Relaxed structures: P63/mmc Mg(0001) on P4/mmm TaRu(110)

7 cells of Mg(0001) on 4 of TaRu(110), with [1-100] along [1-11]; the film is strained by +0.6% and −3.5% in the plane and +0.7% along its normal. The learned potential PET-MAD placed the film on the substrate, for up to three pairs of terminations. DFT then relaxed up to 6 Å on each side of the interface, with the rest of the substrate held and the rest of the film rigid, and the same atoms of each slab alone.

The interface (Mg35Ru24Ta24), relaxed in r2SCAN+rVV10:
83
Lattice="3.3781 4.3018 0 -6.7563 8.6036 0 0 0 38.4" pbc="T T F"
Ta 0.007 2.152 7.326
Ta -3.371 6.454 7.326
Ta 0.007 6.454 7.326
Ta -3.371 10.756 7.326
Ru -1.678 4.301 7.524
Ru 1.7 4.301 7.524
Ru -5.057 8.603 7.524
Ru -1.679 8.603 7.524
Ta 0 0 9.49
Ta -3.378 4.302 9.49
Ta 0 4.302 9.49
Ta -3.378 8.603 9.49
Ru 1.682 2.15 9.608
Ru -1.696 6.452 9.608
Ru 1.682 6.452 9.608
Ru -1.696 10.753 9.608
Ta 0 2.15 11.713
Ru -1.69 4.303 11.721
Ru 1.689 4.302 11.721
Ta -3.378 6.452 11.713
Ta 0 6.452 11.713
Ru -5.068 8.604 11.721
Ru -1.69 8.604 11.721
Ta -3.378 10.754 11.713
Ru 1.633 2.135 13.874
Ru -1.605 2.222 13.878
Ta 3.349 4.295 13.873
Ta 0.065 4.38 13.903
Ru -1.418 6.517 13.891
Ta -3.42 8.322 13.933
Ru -1.986 10.693 13.867
Ta -3.322 4.56 13.954
Ru 1.752 4.37 16.039
Ru -5.23 8.526 16.017
Ta 0.014 2.2 16.096
Ru -1.313 4.454 16.093
Ta -3.438 6.284 16.103
Ta 0.123 6.825 16.097
Ru -1.931 8.589 16.071
Ta -3.477 10.653 16.087
Ru 1.576 2.111 18.056
Ru -1.535 2.292 18.203
Ta -3.285 4.637 18.233
Ru -1.359 6.547 18.218
Ta -3.469 8.22 18.224
Ru -2.108 10.687 18.248
Ta 3.361 4.292 18.3
Ta 0.219 4.456 18.315
Mg -0.073 7.088 20.535
Mg 1.956 2.589 20.59
Mg -2.979 6.363 20.586
Mg -2.237 9.278 20.633
Mg 2.374 5.556 20.736
Mg -5.254 8.121 20.709
Mg -0.986 4.246 20.85
Mg 1.209 4.151 23.247
Mg -0.581 9.094 23.186
Mg 0.791 1.112 23.281
Mg -1.163 6.04 23.323
Mg -3.526 7.907 23.254
Mg -3.044 10.96 23.266
Mg -1.667 2.871 23.37
Mg 1.887 2.481 25.854
Mg -0.526 4.324 25.854
Mg 2.37 5.553 25.854
Mg -2.939 6.168 25.854
Mg -0.043 7.397 25.854
Mg -5.351 8.011 25.854
Mg -2.456 9.241 25.854
Mg 0.777 1.097 28.464
Mg -1.636 2.941 28.464
Mg 1.259 4.17 28.464
Mg -1.154 6.013 28.464
Mg -3.567 7.857 28.464
Mg -0.671 9.086 28.464
Mg -3.084 10.93 28.464
Mg 1.888 2.478 31.097
Mg -0.525 4.321 31.097
Mg 2.371 5.55 31.097
Mg -2.938 6.165 31.097
Mg -0.042 7.394 31.097
Mg -5.351 8.009 31.097
Mg -2.455 9.238 31.097

The strained slab of P63/mmc Mg(0001) alone (Mg35), relaxed in r2SCAN+rVV10:
35
Lattice="3.3781 4.3018 0 -6.7563 8.6036 0 0 0 24" pbc="T T F"
Mg 1.869 2.49 6.763
Mg -0.543 4.335 6.762
Mg 2.351 5.563 6.762
Mg -2.956 6.177 6.761
Mg -0.06 7.408 6.759
Mg -5.37 8.022 6.763
Mg -2.475 9.25 6.764
Mg 0.755 1.129 9.393
Mg -1.658 2.977 9.392
Mg 1.237 4.203 9.395
Mg -1.175 6.049 9.393
Mg -3.588 7.89 9.395
Mg -0.693 9.12 9.394
Mg -3.107 10.962 9.394
Mg 1.866 2.494 11.998
Mg -0.547 4.338 11.998
Mg 2.349 5.567 11.998
Mg -2.96 6.181 11.998
Mg -0.064 7.41 11.998
Mg -5.372 8.025 11.998
Mg -2.477 9.254 11.998
Mg 0.756 1.111 14.608
Mg -1.657 2.954 14.608
Mg 1.238 4.184 14.608
Mg -1.175 6.027 14.608
Mg -3.588 7.871 14.608
Mg -0.692 9.1 14.608
Mg -3.105 10.944 14.608
Mg 1.867 2.491 17.241
Mg -0.546 4.335 17.241
Mg 2.35 5.564 17.241
Mg -2.959 6.179 17.241
Mg -0.063 7.408 17.241
Mg -5.372 8.022 17.241
Mg -2.476 9.252 17.241
